Relaxed point defects in CuAsSe (Pbcn)

Each is one defect in a periodic cell, named by the atoms that it adds and removes. Nearby atoms may have rearranged, and its site needn't be the most stable one. Unless it was free, the lattice is the bulk crystal's, which may come from another functional.

Se in place of one As atom (As47Cu48Se49, charge -2, atomic moments summing to 0.6 μB), loosely relaxed in r2SCAN:
144
Lattice="0 -13.5713 0 11.7849 -6.7857 0 0 0 19.2654" pbc="T T T"
Se 3.909 -15.688 0.302
As 5.686 -12.368 0.305
Se 1.947 -12.294 0.282
Se 3.899 -8.903 0.292
As 5.694 -5.586 0.308
Se 1.944 -5.512 0.292
As 0.196 -2.186 0.322
As 0.198 -8.967 0.376
Cu 7.874 -9.195 0.521
Cu 7.887 -15.979 0.573
Cu 9.786 -12.605 0.569
Cu 9.785 -5.805 0.567
Cu 3.915 -15.694 2.694
Cu 1.942 -12.304 2.675
Cu 3.894 -8.896 2.684
Cu 1.948 -5.505 2.685
As 6.066 -12.537 2.801
As 11.59 -9.143 2.815
As 6.072 -5.757 2.803
As 11.582 -15.901 2.85
Se 7.837 -9.188 2.917
Se 7.851 -15.965 2.961
Se 9.824 -12.579 2.955
Se 9.825 -5.794 2.955
Se 3.909 -13.424 3.481
As 5.687 -10.181 3.5
Se 1.938 -10.039 3.487
Se 3.911 -6.633 3.487
As 5.714 -3.397 3.535
Se 1.944 -3.244 3.506
As 0.161 -13.566 3.552
As 0.168 -6.752 3.596
Cu 9.791 -10.314 3.735
Cu 7.863 -6.937 3.734
Cu 9.802 -17.105 3.771
Cu 7.856 -13.705 3.756
Cu 3.909 -13.718 5.867
Cu 1.975 -10.299 5.88
Cu 3.908 -6.922 5.877
Cu 1.972 -3.53 5.901
As 6.038 -10.176 6.04
As 6.065 -16.968 6.083
As 11.608 -13.53 6.119
Se 7.835 -13.425 6.144
Se 9.83 -10.026 6.117
As 11.621 -6.78 6.111
Se 7.855 -6.61 6.119
Se 9.81 -16.822 6.16
Se 1.973 -12.561 6.672
Se 3.937 -9.18 6.704
Se 1.973 -5.778 6.721
Se 3.948 -2.406 6.681
As 5.691 -12.536 6.809
As 0.182 -9.125 6.812
Cu 7.834 -8.902 6.809
As 5.707 -5.765 6.828
As 0.186 -2.347 6.848
Cu 9.791 -12.276 6.948
Cu 9.83 -19.087 6.973
Cu 7.846 -15.691 6.954
Cu 2.014 -12.601 9.065
Cu 3.944 -9.187 9.105
Cu 1.993 -5.805 9.119
Cu 3.925 -2.475 9.061
Se 7.819 -9.003 9.166
As 11.611 -15.754 9.3
Se 7.859 -15.685 9.344
As 6.094 -12.372 9.307
Se 9.83 -12.305 9.337
As 6.119 -5.612 9.328
Se 9.828 -19.113 9.371
As 11.593 -8.953 9.355
As 0.221 -11.366 9.939
Se 3.946 -11.449 9.92
Se 1.993 -8.054 9.933
Se 3.96 -4.694 9.936
Se 2.024 -1.283 9.861
As 5.696 -14.79 9.961
As 5.795 -8.033 10.015
As 0.192 -4.571 9.994
Cu 9.698 -7.814 10.137
Cu 7.909 -17.935 10.194
Cu 9.804 -14.54 10.192
Cu 7.899 -11.165 10.205
Cu 3.961 -11.405 12.318
Cu 1.988 -7.996 12.316
Cu 2.019 -1.172 12.257
As 11.704 -17.988 12.436
Se 8.998 -8.115 12.377
Cu 3.875 -4.692 12.351
As 6.056 -14.651 12.474
As 11.6 -11.176 12.488
As 6.459 -7.849 12.485
Se 7.862 -17.853 12.579
Se 9.842 -14.586 12.58
Se 7.788 -11.417 12.571
Se 0.124 -13.525 12.895
Se 3.959 -13.667 13.118
Se 2.03 -10.246 13.11
Se 3.925 -6.93 13.083
Se 1.978 -3.434 13.098
As 5.808 -10.193 13.153
As 0.189 -6.781 13.172
As 5.669 -3.428 13.188
Cu 9.685 -10.159 13.342
Cu 9.893 -16.83 13.389
Cu 7.865 -13.609 13.465
Cu 7.956 -6.339 13.656
Cu 3.864 -6.634 15.42
Cu 3.905 -13.432 15.507
Cu 1.962 -10.063 15.505
Cu 1.985 -3.253 15.492
As 6.042 -16.98 15.733
As 11.622 -13.591 15.706
Se 9.826 -10.33 15.741
As 6.076 -10.193 15.699
As 11.622 -6.777 15.689
Se 9.861 -17.134 15.775
Se 7.874 -13.742 15.835
Se 7.875 -6.935 15.925
Se 1.944 -14.563 16.311
Se 3.931 -11.176 16.305
Se 1.949 -7.792 16.323
Se 3.913 -4.414 16.341
As 5.689 -14.618 16.448
As 5.66 -7.818 16.4
As 0.19 -4.433 16.421
As 0.206 -11.27 16.477
Cu 9.854 -14.874 16.585
Cu 7.868 -11.449 16.576
Cu 9.888 -8.08 16.586
Cu 7.865 -4.634 16.579
Cu 1.991 -14.538 18.69
Cu 3.883 -11.137 18.692
Cu 1.974 -7.757 18.698
Cu 3.883 -4.354 18.726
As 6.078 -14.776 18.94
As 11.579 -11.382 18.926
As 6.057 -7.991 18.903
As 11.578 -18.135 18.956
Se 9.832 -14.85 18.983
Se 7.865 -11.453 18.975
Se 9.83 -8.055 18.983
Se 7.86 -4.642 18.989

Se in place of one As atom (As47Cu48Se49, atomic moments summing to 0.6 μB), loosely relaxed in r2SCAN:
144
Lattice="0 -13.5713 0 11.7849 -6.7857 0 0 0 19.2654" pbc="T T T"
Se 3.948 -15.717 0.306
As 5.698 -12.374 0.313
Se 1.969 -12.297 0.29
As 0.209 -8.96 0.346
Se 3.926 -8.909 0.287
As 5.706 -5.591 0.309
Se 1.966 -5.516 0.279
As 0.183 -2.2 0.348
Cu 7.902 -16.006 0.551
Cu 9.788 -12.619 0.56
Cu 7.869 -9.245 0.577
Cu 9.795 -5.801 0.581
Cu 3.932 -15.69 2.693
Cu 1.954 -12.308 2.679
Cu 3.918 -8.911 2.683
Cu 1.974 -5.517 2.673
As 11.596 -15.921 2.827
As 6.079 -12.544 2.809
As 11.599 -9.163 2.831
As 6.087 -5.756 2.807
Se 7.862 -15.975 2.939
Se 9.822 -12.582 2.942
Se 7.851 -9.193 2.956
Se 9.826 -5.795 2.962
As 0.165 -13.57 3.542
Se 3.921 -13.427 3.481
As 5.713 -10.186 3.53
Se 1.951 -10.041 3.477
As 0.172 -6.757 3.541
Se 3.93 -6.646 3.477
As 5.725 -3.395 3.532
Se 1.965 -3.256 3.484
Cu 9.809 -17.104 3.763
Cu 7.868 -13.725 3.75
Cu 9.8 -10.328 3.764
Cu 7.868 -6.94 3.754
Cu 3.917 -13.723 5.864
Cu 1.974 -10.32 5.868
Cu 3.918 -6.93 5.863
Cu 1.987 -3.538 5.871
As 6.072 -16.966 6.079
Se 9.812 -16.818 6.147
As 11.61 -13.536 6.067
Se 7.85 -13.434 6.14
As 6.058 -10.178 6.073
Se 9.809 -10.024 6.144
As 11.616 -6.786 6.088
Se 7.849 -6.644 6.14
Se 1.971 -12.578 6.659
Se 3.937 -9.19 6.672
Se 1.973 -5.788 6.676
Se 3.949 -2.407 6.672
As 5.706 -12.548 6.804
As 0.187 -9.112 6.768
As 5.708 -5.759 6.808
As 0.191 -2.363 6.801
Cu 9.818 -19.086 6.938
Cu 9.808 -12.288 6.938
Cu 7.84 -8.908 6.942
Cu 7.853 -15.695 6.952
Cu 2.014 -12.601 9.048
Cu 3.892 -9.206 9.054
Cu 2.006 -5.814 9.066
Cu 3.896 -2.43 9.05
As 11.59 -15.714 9.241
Se 9.82 -19.069 9.331
Se 7.846 -15.691 9.345
As 6.089 -12.366 9.3
Se 9.816 -12.28 9.331
As 11.605 -8.973 9.29
Se 7.84 -8.916 9.33
As 6.095 -5.575 9.307
As 0.218 -11.319 9.841
Se 3.939 -11.449 9.913
Se 1.976 -8.051 9.917
As 5.696 -7.989 9.947
Se 3.939 -4.663 9.917
As 0.203 -4.589 9.947
Se 1.984 -1.268 9.889
As 5.691 -14.778 9.951
Cu 9.782 -7.755 10.135
Cu 7.898 -17.931 10.206
Cu 9.781 -14.52 10.163
Cu 7.888 -11.153 10.199
As 11.63 -17.9 12.294
Cu 3.946 -11.442 12.305
Cu 1.978 -8.05 12.314
Cu 3.925 -4.64 12.314
Cu 1.925 -1.218 12.292
As 11.604 -11.2 12.445
As 6.082 -7.81 12.446
As 6.064 -14.588 12.454
Se 9.76 -7.821 12.505
Se 7.852 -17.954 12.589
Se 9.825 -14.557 12.554
Se 7.853 -11.167 12.582
Se 3.919 -13.703 13.123
Se 0.13 -13.46 13.074
Se 1.982 -10.321 13.104
Se 3.941 -6.912 13.114
Se 1.965 -3.489 13.106
As 5.731 -10.181 13.18
As 0.178 -6.778 13.162
As 5.726 -3.394 13.185
Cu 9.839 -16.816 13.348
Cu 7.874 -13.434 13.396
Cu 9.8 -10.021 13.386
Cu 7.887 -6.66 13.385
Cu 3.924 -13.423 15.514
Cu 1.967 -10.059 15.5
Cu 3.925 -6.65 15.506
Cu 1.989 -3.255 15.499
Se 9.879 -17.159 15.741
As 6.082 -16.973 15.733
As 11.619 -13.594 15.713
As 6.081 -10.193 15.728
Se 7.89 -13.742 15.781
Se 9.836 -10.323 15.779
Se 7.885 -6.939 15.788
As 11.637 -6.861 15.99
Se 3.931 -11.17 16.307
Se 1.961 -7.789 16.302
Se 3.942 -4.397 16.308
Se 2.011 -14.594 16.394
As 5.719 -14.609 16.441
As 5.722 -7.827 16.438
As 0.198 -4.431 16.437
As 0.22 -11.267 16.497
Cu 9.847 -14.896 16.573
Cu 7.875 -11.473 16.571
Cu 7.892 -4.665 16.571
Cu 9.788 -8.099 16.692
Cu 3.897 -11.144 18.698
Cu 2.005 -7.76 18.688
Cu 3.901 -4.369 18.694
Cu 2.009 -14.564 18.778
As 6.1 -14.778 18.94
As 11.591 -11.397 18.935
As 6.096 -7.999 18.937
As 11.599 -18.151 18.972
Se 9.837 -14.86 18.967
Se 7.868 -11.465 18.966
Se 7.874 -4.669 18.965
Se 9.802 -8.07 19.068

Se in place of one As atom (As47Cu48Se49, atomic moments summing to 0.6 μB), loosely relaxed in HSE06:
144
Lattice="0 -13.5713 0 11.7849 -6.7857 0 0 0 19.2654" pbc="T T T"
Se 3.945 -8.874 0.242
Se 1.951 -5.483 0.235
Se 3.966 -15.68 0.266
As 5.703 -12.39 0.32
Se 1.954 -12.273 0.252
As 5.713 -5.604 0.317
As 0.172 -2.206 0.343
As 0.198 -8.959 0.375
Cu 7.896 -16.03 0.6
Cu 9.799 -12.64 0.6
Cu 7.853 -9.281 0.619
Cu 9.805 -5.823 0.626
Cu 1.949 -12.318 2.643
Cu 3.936 -8.91 2.638
Cu 1.959 -5.521 2.628
Cu 3.948 -15.699 2.657
As 11.606 -15.946 2.827
As 6.079 -12.578 2.794
As 11.608 -9.194 2.808
As 6.084 -5.793 2.79
Se 7.84 -16.049 2.991
Se 9.845 -12.654 2.991
Se 7.822 -9.273 3.007
Se 9.847 -5.865 3.022
Se 3.949 -13.421 3.444
Se 1.941 -10.031 3.438
Se 3.951 -6.633 3.436
Se 1.947 -3.248 3.448
As 5.716 -10.248 3.547
As 5.737 -3.46 3.545
As 0.159 -13.632 3.555
As 0.166 -6.816 3.557
Cu 9.824 -17.16 3.814
Cu 7.859 -13.785 3.8
Cu 9.815 -10.389 3.803
Cu 7.857 -7.005 3.798
Cu 3.937 -13.784 5.818
Cu 1.968 -10.377 5.819
Cu 3.934 -6.988 5.813
Cu 1.976 -3.6 5.826
As 6.069 -17.029 6.065
As 11.62 -13.595 6.061
As 6.049 -10.24 6.066
As 11.625 -6.844 6.072
Se 9.836 -16.803 6.189
Se 7.835 -13.424 6.179
Se 9.831 -10.016 6.174
Se 7.831 -6.639 6.174
Se 1.951 -12.65 6.599
Se 3.96 -9.256 6.624
Se 1.952 -5.865 6.627
Se 3.977 -2.481 6.615
As 5.716 -12.581 6.827
As 0.187 -9.144 6.784
As 5.716 -5.792 6.826
As 0.184 -2.399 6.812
Cu 9.83 -19.091 6.968
Cu 7.842 -15.699 6.996
Cu 9.824 -12.29 6.982
Cu 7.832 -8.916 6.977
Cu 2.004 -12.618 9.001
Cu 3.909 -9.222 9.015
Cu 1.998 -5.836 9.023
Cu 3.934 -2.466 9.002
As 11.597 -15.723 9.236
As 6.076 -12.375 9.301
As 11.613 -8.979 9.277
As 6.083 -5.589 9.301
Se 9.837 -19.033 9.364
Se 7.841 -15.651 9.391
Se 9.84 -12.244 9.38
Se 7.829 -8.885 9.367
As 0.201 -11.312 9.847
Se 1.982 -1.311 9.794
Se 3.952 -11.473 9.869
Se 1.953 -8.087 9.868
Se 3.958 -4.697 9.883
As 5.712 -14.765 9.964
As 5.717 -7.977 9.961
As 0.198 -4.574 9.953
Cu 7.887 -17.902 10.244
Cu 9.8 -14.491 10.231
Cu 7.879 -11.127 10.247
Cu 9.79 -7.733 10.181
Cu 1.965 -1.233 12.184
As 11.616 -17.897 12.287
Cu 3.955 -11.424 12.261
Cu 1.963 -8.054 12.268
Cu 3.931 -4.631 12.28
As 6.058 -14.549 12.441
As 11.606 -11.161 12.425
As 6.083 -7.774 12.436
Se 7.826 -17.874 12.64
Se 9.859 -14.491 12.626
Se 7.846 -11.075 12.64
Se 9.828 -7.695 12.561
Se 0.163 -13.407 13
Se 3.939 -13.701 13.082
Se 1.939 -10.343 13.066
Se 3.96 -6.925 13.076
Se 1.94 -3.487 13.059
As 5.742 -10.115 13.189
As 0.178 -6.714 13.181
As 5.731 -3.326 13.197
Cu 9.843 -16.765 13.427
Cu 7.865 -13.364 13.44
Cu 9.831 -9.931 13.438
Cu 7.879 -6.585 13.442
Cu 1.965 -3.198 15.449
Cu 3.925 -13.365 15.467
Cu 1.934 -10.019 15.456
Cu 3.925 -6.599 15.462
As 6.065 -16.917 15.717
As 11.624 -13.533 15.703
As 6.063 -10.134 15.71
Se 9.887 -17.174 15.801
Se 7.856 -13.759 15.815
Se 9.849 -10.345 15.812
Se 7.852 -6.955 15.825
As 11.605 -6.786 16.056
Se 1.963 -14.518 16.308
Se 3.95 -11.097 16.256
Se 1.931 -7.734 16.25
Se 3.956 -4.326 16.256
As 5.713 -14.581 16.457
As 5.716 -7.798 16.455
As 0.188 -4.402 16.458
Cu 9.851 -14.896 16.61
Cu 7.851 -11.477 16.604
As 0.2 -11.231 16.553
Cu 7.867 -4.666 16.614
Cu 9.765 -8.124 16.724
Cu 1.994 -7.735 18.647
Cu 3.912 -4.341 18.649
Cu 2.004 -14.543 18.699
Cu 3.904 -11.121 18.655
As 6.09 -14.772 18.932
As 11.606 -11.382 18.93
As 6.085 -7.991 18.928
As 11.613 -18.123 19
Se 9.856 -14.888 19.007
Se 7.842 -11.507 19.004
Se 7.85 -4.706 19.011
Se 9.809 -8.104 19.112

Se in place of one As atom (As47Cu48Se49, charge -1), relaxed in HSE06:
144
Lattice="0 -13.5713 0 11.7849 -6.7857 0 0 0 19.2654" pbc="T T T"
Se 1.963 -12.271 0.244
Se 3.937 -8.862 0.246
Se 1.939 -5.478 0.25
Se 3.943 -15.658 0.258
As 5.707 -12.381 0.316
As 0.187 -8.987 0.338
As 5.708 -5.598 0.325
As 0.19 -2.201 0.335
Cu 7.877 -16.006 0.622
Cu 9.809 -12.627 0.611
Cu 7.875 -9.231 0.593
Cu 9.809 -5.842 0.602
Cu 1.943 -12.325 2.639
Cu 3.918 -8.913 2.637
Cu 1.936 -5.538 2.642
Cu 3.932 -15.716 2.655
As 11.601 -15.989 2.809
As 6.07 -12.588 2.786
As 11.601 -9.191 2.803
As 6.072 -5.803 2.796
Se 7.827 -16.055 3.019
Se 9.851 -12.674 3.003
Se 7.824 -9.285 2.99
Se 9.851 -5.881 2.996
Se 3.938 -13.432 3.441
Se 3.937 -6.638 3.448
As 5.7 -10.258 3.507
Se 1.935 -10.047 3.458
Se 1.929 -3.259 3.455
As 0.158 -13.64 3.565
As 0.158 -6.865 3.568
As 5.72 -3.47 3.559
Cu 9.814 -17.184 3.818
Cu 7.85 -13.782 3.807
Cu 9.82 -10.402 3.797
Cu 7.856 -7.015 3.786
Cu 3.924 -13.781 5.821
Cu 1.962 -10.385 5.841
Cu 3.927 -6.995 5.827
Cu 1.954 -3.602 5.837
As 6.027 -10.245 6.019
As 6.041 -17.032 6.086
As 11.618 -13.639 6.095
As 11.618 -6.846 6.093
Se 9.83 -16.811 6.193
Se 7.827 -13.424 6.182
Se 9.856 -10.042 6.165
Se 7.841 -6.574 6.151
Se 1.942 -12.656 6.636
Se 3.954 -9.262 6.637
Se 1.939 -5.869 6.631
Se 3.948 -2.479 6.629
As 5.706 -12.576 6.821
As 0.176 -9.19 6.847
Cu 7.821 -8.893 6.771
As 5.709 -5.799 6.846
As 0.183 -2.389 6.85
Cu 9.846 -19.078 7.027
Cu 7.827 -15.705 6.998
Cu 9.828 -12.308 6.996
Cu 1.998 -12.637 9.033
Cu 3.936 -9.201 9.044
Cu 1.992 -5.817 9.03
Cu 3.893 -2.464 9.027
Se 7.778 -8.955 9.157
As 11.605 -15.78 9.322
As 6.077 -12.373 9.296
As 11.582 -8.975 9.33
As 6.086 -5.618 9.316
Se 9.845 -19.071 9.426
Se 7.827 -15.65 9.389
Se 9.846 -12.262 9.386
Se 3.956 -11.469 9.868
Se 1.951 -8.073 9.863
Se 3.964 -4.706 9.895
Se 1.948 -1.306 9.893
As 5.691 -14.767 9.963
As 0.203 -11.385 9.996
As 5.792 -8.009 10.013
As 0.188 -4.568 9.982
Cu 9.689 -7.804 10.141
Cu 7.879 -17.913 10.231
Cu 9.797 -14.506 10.233
Cu 7.886 -11.1 10.235
Cu 1.952 -7.927 12.249
Cu 3.963 -11.365 12.267
Cu 3.891 -4.744 12.315
Cu 1.94 -1.179 12.297
As 6.021 -14.609 12.449
Se 8.995 -8.054 12.381
As 11.693 -17.91 12.494
As 11.591 -11.134 12.456
As 6.489 -7.79 12.451
Se 7.833 -17.76 12.622
Se 9.848 -14.484 12.622
Se 7.728 -11.334 12.603
Se 1.996 -10.196 13.047
Se 3.961 -6.996 13.049
Se 3.949 -13.65 13.072
Se 1.944 -3.474 13.06
Se 0.116 -13.438 13.231
As 5.8 -10.086 13.161
As 0.162 -6.7 13.183
As 5.665 -3.369 13.197
Cu 9.673 -10.1 13.36
Cu 9.869 -16.719 13.453
Cu 7.826 -13.541 13.488
Cu 7.985 -6.264 13.691
Cu 1.993 -9.963 15.437
Cu 3.897 -6.574 15.383
Cu 1.98 -3.211 15.444
Cu 3.945 -13.343 15.453
As 6.04 -16.903 15.713
As 11.63 -13.515 15.698
As 6.089 -10.114 15.678
As 11.671 -6.748 15.709
Se 9.869 -17.118 15.825
Se 9.846 -10.334 15.759
Se 7.851 -13.736 15.863
Se 7.867 -6.909 15.959
Se 1.971 -14.502 16.264
Se 3.976 -11.079 16.257
Se 1.931 -7.701 16.279
Se 3.95 -4.331 16.284
As 5.692 -7.774 16.426
As 0.179 -4.389 16.44
As 5.705 -14.57 16.464
As 0.213 -11.169 16.451
Cu 9.858 -14.841 16.634
Cu 7.86 -11.432 16.618
Cu 9.877 -8.088 16.613
Cu 7.842 -4.6 16.647
Cu 1.993 -14.522 18.654
Cu 3.917 -11.107 18.65
Cu 1.981 -7.727 18.658
Cu 3.907 -4.334 18.668
As 11.625 -18.168 18.922
As 6.077 -14.765 18.932
As 11.604 -11.368 18.922
As 6.074 -7.98 18.907
Se 9.847 -14.881 19.028
Se 7.853 -11.494 19.021
Se 9.855 -8.094 19.008
Se 7.847 -4.681 19.048

Se in place of one As atom (As47Cu48Se49, charge -2, atomic moments summing to 0.6 μB), relaxed in HSE06:
144
Lattice="0 -13.5713 0 11.7849 -6.7857 0 0 0 19.2654" pbc="T T T"
Se 1.936 -12.261 0.249
Se 1.933 -5.47 0.25
Se 3.931 -15.653 0.262
As 5.693 -12.382 0.31
Se 3.923 -8.864 0.251
As 5.7 -5.598 0.312
As 0.176 -2.192 0.334
As 0.184 -8.969 0.388
Cu 7.871 -15.999 0.614
Cu 9.801 -12.624 0.604
Cu 7.852 -9.235 0.598
Cu 9.804 -5.826 0.611
Cu 1.934 -12.314 2.637
Cu 3.912 -8.902 2.641
Cu 1.939 -5.513 2.642
Cu 3.936 -15.705 2.657
As 11.592 -15.938 2.839
As 6.061 -12.578 2.782
As 11.6 -9.18 2.801
As 6.068 -5.796 2.782
Se 7.827 -16.04 3.011
Se 9.847 -12.653 3
Se 7.81 -9.273 2.993
Se 9.845 -5.865 3.012
Se 3.934 -13.42 3.444
As 5.691 -10.251 3.516
Se 1.926 -10.031 3.451
Se 3.935 -6.625 3.45
Se 1.93 -3.238 3.465
As 0.153 -13.629 3.568
As 0.16 -6.817 3.596
As 5.727 -3.465 3.551
Cu 9.815 -17.162 3.821
Cu 7.846 -13.765 3.803
Cu 9.813 -10.381 3.791
Cu 7.85 -7.001 3.783
Cu 3.93 -13.774 5.823
Cu 1.962 -10.359 5.834
Cu 3.931 -6.984 5.829
Cu 1.962 -3.591 5.844
As 6.023 -10.242 6.028
As 6.056 -17.035 6.075
As 11.617 -13.595 6.099
As 11.624 -6.838 6.096
Se 7.842 -6.576 6.148
Se 9.832 -16.807 6.198
Se 7.827 -13.417 6.181
Se 9.856 -10.026 6.159
Se 1.949 -12.639 6.615
Se 3.955 -9.252 6.65
Se 1.951 -5.854 6.648
Se 3.97 -2.477 6.62
As 5.708 -12.573 6.831
As 0.179 -9.156 6.825
Cu 7.819 -8.892 6.783
As 5.716 -5.797 6.854
As 0.185 -2.383 6.856
Cu 9.847 -19.081 7.026
Cu 7.833 -15.699 6.997
Cu 9.817 -12.286 7.004
Cu 2.005 -12.625 9.021
Cu 2.002 -5.826 9.049
Cu 3.945 -2.505 9.012
Cu 3.952 -9.199 9.059
Se 7.804 -8.954 9.169
As 11.613 -15.761 9.287
As 6.085 -12.377 9.305
As 11.613 -8.97 9.337
As 6.103 -5.628 9.327
Se 9.858 -19.073 9.42
Se 7.843 -15.656 9.387
Se 9.855 -12.26 9.392
Se 2.008 -1.325 9.801
Se 3.963 -11.473 9.872
As 0.218 -11.35 9.941
Se 1.962 -8.082 9.876
Se 3.981 -4.721 9.909
As 5.711 -14.775 9.969
As 5.816 -8.017 10.029
As 0.198 -4.569 9.996
Cu 7.898 -17.917 10.236
Cu 9.811 -14.509 10.239
Cu 7.893 -11.105 10.243
Cu 9.724 -7.798 10.177
Cu 1.995 -1.168 12.204
Cu 3.96 -11.375 12.275
Cu 1.955 -7.967 12.268
Cu 3.888 -4.739 12.336
As 11.707 -17.979 12.413
Se 8.979 -8.072 12.407
As 6.037 -14.621 12.456
As 11.604 -11.139 12.469
As 6.514 -7.808 12.472
Se 7.845 -17.778 12.628
Se 9.861 -14.516 12.632
Se 7.733 -11.349 12.612
Se 0.098 -13.482 12.881
Se 1.952 -3.444 13.045
Se 3.963 -13.665 13.066
Se 1.992 -10.238 13.057
Se 3.946 -6.992 13.052
As 5.802 -10.102 13.169
As 0.17 -6.718 13.186
As 5.677 -3.381 13.197
Cu 9.922 -16.781 13.442
Cu 9.678 -10.119 13.389
Cu 7.846 -13.559 13.494
Cu 7.992 -6.264 13.74
Cu 1.945 -10.01 15.449
Cu 3.868 -6.583 15.383
Cu 1.965 -3.192 15.435
Cu 3.905 -13.369 15.453
As 6.031 -16.919 15.714
As 11.619 -13.529 15.701
As 6.072 -10.127 15.685
As 11.621 -6.714 15.71
Se 9.88 -17.139 15.821
Se 9.842 -10.324 15.79
Se 7.844 -13.747 15.871
Se 7.862 -6.936 15.995
Se 1.922 -14.497 16.264
Se 3.96 -11.097 16.256
Se 1.914 -7.727 16.282
Se 3.933 -4.336 16.278
As 5.671 -7.783 16.422
As 0.179 -4.397 16.435
As 5.687 -14.58 16.454
As 0.201 -11.233 16.507
Cu 9.853 -14.871 16.633
Cu 7.853 -11.44 16.617
Cu 7.85 -4.608 16.635
Cu 9.908 -8.07 16.656
Cu 1.976 -14.514 18.649
Cu 3.892 -11.11 18.648
Cu 1.963 -7.728 18.662
Cu 3.897 -4.326 18.662
As 6.064 -14.766 18.924
As 11.596 -11.362 18.917
As 6.056 -7.983 18.901
As 11.597 -18.119 18.963
Se 9.844 -14.879 19.032
Se 7.839 -11.491 19.021
Se 7.839 -4.679 19.045
Se 9.829 -8.094 19.054

Se in place of one As atom (As47Cu48Se49, charge -3), relaxed in HSE06:
144
Lattice="0 -13.5713 0 11.7849 -6.7857 0 0 0 19.2654" pbc="T T T"
Se 1.931 -5.465 0.25
Se 3.928 -15.652 0.266
As 5.684 -12.385 0.307
Se 1.914 -12.256 0.257
Se 3.918 -8.867 0.252
As 5.698 -5.6 0.303
As 0.173 -2.184 0.334
As 0.183 -8.957 0.418
Cu 7.873 -15.999 0.608
Cu 9.801 -12.614 0.603
Cu 7.846 -9.239 0.601
Cu 9.811 -5.816 0.617
Cu 1.928 -12.314 2.639
Cu 3.908 -8.9 2.64
Cu 1.942 -5.501 2.641
Cu 3.94 -15.702 2.658
As 6.056 -12.576 2.78
As 11.601 -9.176 2.803
As 6.068 -5.795 2.773
As 11.586 -15.909 2.856
Se 7.828 -16.035 3.006
Se 9.842 -12.641 3.002
Se 7.801 -9.272 2.996
Se 9.844 -5.864 3.025
Se 1.919 -10.025 3.449
Se 3.932 -13.418 3.45
As 5.684 -10.252 3.524
Se 3.936 -6.622 3.451
As 5.732 -3.467 3.546
Se 1.933 -3.229 3.474
As 0.151 -13.629 3.575
As 0.16 -6.79 3.611
Cu 9.816 -17.156 3.817
Cu 7.845 -13.759 3.803
Cu 9.811 -10.368 3.794
Cu 7.846 -7.001 3.78
Cu 3.929 -13.769 5.828
Cu 1.957 -10.343 5.831
Cu 3.931 -6.974 5.832
Cu 1.967 -3.585 5.852
As 6.017 -10.24 6.037
As 6.068 -17.04 6.064
As 11.613 -13.565 6.098
As 11.628 -6.834 6.103
Se 7.84 -6.578 6.143
Se 9.832 -16.789 6.191
Se 7.827 -13.41 6.184
Se 9.856 -10.01 6.161
Se 1.95 -12.626 6.612
Se 3.989 -2.478 6.612
Se 3.951 -9.243 6.656
Se 1.955 -5.847 6.666
As 5.706 -12.57 6.842
As 0.177 -9.127 6.808
Cu 7.813 -8.891 6.795
As 5.72 -5.795 6.862
As 0.191 -2.381 6.867
Cu 9.845 -19.069 7.007
Cu 7.833 -15.693 6.998
Cu 9.81 -12.268 7.014
Cu 1.988 -12.623 9.025
Cu 3.983 -2.545 8.998
Cu 3.955 -9.196 9.067
Cu 2.007 -5.835 9.071
Se 7.834 -8.938 9.185
As 11.604 -15.749 9.256
As 6.08 -12.375 9.317
As 11.637 -8.96 9.348
As 6.109 -5.64 9.338
Se 9.848 -19.043 9.391
Se 7.848 -15.651 9.388
Se 9.854 -12.247 9.401
Se 2.059 -1.351 9.735
Se 3.955 -11.473 9.875
As 0.21 -11.321 9.924
Se 1.956 -8.096 9.882
Se 3.991 -4.735 9.929
As 5.714 -14.779 9.973
As 5.829 -8.027 10.036
As 0.205 -4.567 10.006
Cu 7.897 -17.912 10.239
Cu 9.818 -14.503 10.239
Cu 7.889 -11.095 10.248
Cu 9.774 -7.749 10.22
Cu 2.062 -14.754 12.17
Cu 3.954 -11.376 12.278
Cu 1.939 -8.013 12.28
As 11.701 -18.048 12.377
Se 0.044 -13.562 12.441
Se 8.952 -8.09 12.432
Cu 3.885 -4.752 12.365
As 6.041 -14.631 12.461
As 11.604 -11.145 12.478
As 6.52 -7.817 12.491
Se 7.848 -17.79 12.631
Se 9.866 -14.547 12.633
Se 7.729 -11.36 12.618
Se 1.956 -3.44 13.041
Se 3.972 -13.665 13.072
Se 1.974 -10.287 13.071
Se 3.918 -7.009 13.058
As 5.797 -10.112 13.177
As 0.168 -6.734 13.192
As 5.68 -3.391 13.203
Cu 9.952 -16.826 13.444
Cu 9.675 -10.136 13.422
Cu 7.858 -13.575 13.493
Cu 8.006 -6.262 13.775
Cu 3.854 -6.593 15.388
Cu 1.962 -3.168 15.434
Cu 3.878 -13.392 15.466
Cu 1.914 -10.035 15.464
As 11.606 -20.226 15.625
As 6.033 -16.931 15.719
As 11.611 -13.532 15.707
As 6.064 -10.134 15.693
Se 9.892 -17.138 15.829
Se 9.847 -10.292 15.824
Se 7.845 -13.748 15.876
Se 7.883 -6.961 16.025
Se 1.891 -14.49 16.27
Se 3.951 -11.109 16.257
Se 1.904 -7.739 16.286
Se 3.926 -4.338 16.275
As 5.682 -14.586 16.448
As 5.671 -7.784 16.417
As 0.182 -4.393 16.429
As 0.193 -11.279 16.533
Cu 9.852 -14.88 16.64
Cu 7.86 -11.438 16.613
Cu 7.864 -4.618 16.624
Cu 9.997 -8.007 16.677
Cu 1.969 -14.513 18.643
Cu 3.873 -11.118 18.649
Cu 1.956 -7.729 18.665
Cu 3.894 -4.322 18.658
As 6.061 -14.768 18.921
As 11.596 -11.355 18.912
As 6.05 -7.988 18.895
As 11.579 -18.077 18.989
Se 9.845 -14.87 19.042
Se 7.831 -11.49 19.021
Se 7.839 -4.681 19.044
Se 9.82 -8.096 19.08
